Relaxed crystal structures

Dy2CCl2 (P-3m1), relaxed in r2SCAN+rVV10:
{"group": "P-3m1", "cell": {"a": 3.686, "c": 9.152}, "sites": [["C", "1b", 0, 0, 0.5], ["Dy", "2d", "1/3", "2/3", 0.3535], ["Cl", "2d", "1/3", "2/3", 0.8359]]}

Dy2MgO2Cl4 (P-3m1), relaxed in r2SCAN+rVV10:
{"group": "P-3m1", "cell": {"a": 3.741, "c": 15.044}, "sites": [["Mg", "1a", 0, 0, 0], ["Cl", "2d", "1/3", "2/3", 0.0881], ["Cl", "2c", 0, 0, 0.2891], ["Dy", "2d", "1/3", "2/3", 0.5952], ["O", "2d", "1/3", "2/3", 0.4439]]}

Dy4B7N7Cl12 (P3), relaxed in r2SCAN+rVV10:
{"group": "P3", "cell": {"a": 6.639, "c": 15.568}, "sites": [["B", "1b", "1/3", "2/3", 0], ["B", "3d", 0.476, 0.095, 0.0012], ["B", "3d", 0.1905, 0.2381, 0.0014], ["N", "1c", "2/3", "1/3", 0.0014], ["N", "3d", 0.8095, 0.762, 0.002], ["N", "3d", 0.5238, 0.9047, 0.0001], ["Dy", "1a", 0, 0, 0.3094], ["Dy", "1c", "2/3", "1/3", 0.3092], ["Cl", "3d", 0.984, 0.6668, 0.2138], ["Cl", "3d", 0.6826, 0.6666, 0.4049], ["Dy", "1b", "1/3", "2/3", 0.6925], ["Dy", "1c", "2/3", "1/3", 0.693], ["Cl", "3d", 0.6507, 0.0002, 0.5972], ["Cl", "3d", 0.3488, -0.0004, 0.7883]]}

Dy4O3Cl6 (P-31m), relaxed in r2SCAN+rVV10:
{"group": "P-31m", "cell": {"a": 6.579, "c": 15.22}, "sites": [["Dy", "2c", "1/3", "2/3", 0], ["Cl", "6k", 0.3456, 0, 0.0981], ["Cl", "2e", 0, 0, 0.2944], ["Cl", "4h", "1/3", "2/3", 0.2948], ["Dy", "6k", 0.6668, 0, 0.4072], ["O", "6k", 0.3333, 0, 0.4449]]}

Dy4MgO4Cl6 (R-3m), relaxed in r2SCAN+rVV10:
{"group": "R-3m", "cell": {"a": 3.755, "c": 72.897}, "sites": [["Mg", "3a", 0, 0, 0], ["Cl", "6c", 0, 0, 0.3514], ["Cl", "6c", 0, 0, 0.0595], ["Cl", "6c", 0, 0, 0.1463], ["Dy", "6c", 0, 0, 0.75], ["Dy", "6c", 0, 0, 0.4558], ["O", "6c", 0, 0, 0.4247], ["O", "6c", 0, 0, 0.7811]]}

Dy2MgO2Cl4 (P-3m1), relaxed in rev-vdW-DF2:
{"group": "P-3m1", "cell": {"a": 3.757, "c": 15.095}, "sites": [["Mg", "1a", 0, 0, 0], ["Cl", "2d", "1/3", "2/3", 0.0883], ["Cl", "2c", 0, 0, 0.2892], ["Dy", "2d", "1/3", "2/3", 0.5953], ["O", "2d", "1/3", "2/3", 0.4439]]}

Dy2MgO2Cl4 (R-3m), relaxed in r2SCAN+rVV10:
{"group": "R-3m", "cell": {"a": 3.74, "c": 45.099}, "sites": [["Mg", "3a", 0, 0, 0], ["Cl", "6c", 0, 0, 0.6961], ["Cl", "6c", 0, 0, 0.4296], ["Dy", "6c", 0, 0, 0.1349], ["O", "6c", 0, 0, 0.8146]]}

Dy2MgO2Cl4 (P-4m2), relaxed in r2SCAN+rVV10:
{"group": "P-4m2", "cell": {"a": 3.784, "c": 12.667}, "sites": [["Mg", "1a", 0, 0, 0], ["Cl", "2g", 0, 0.5, 0.1079], ["Cl", "2g", 0, 0.5, 0.7034], ["Dy", "2g", 0, 0.5, 0.4095], ["O", "1c", 0.5, 0.5, 0.5], ["O", "1d", 0, 0, 0.5]]}
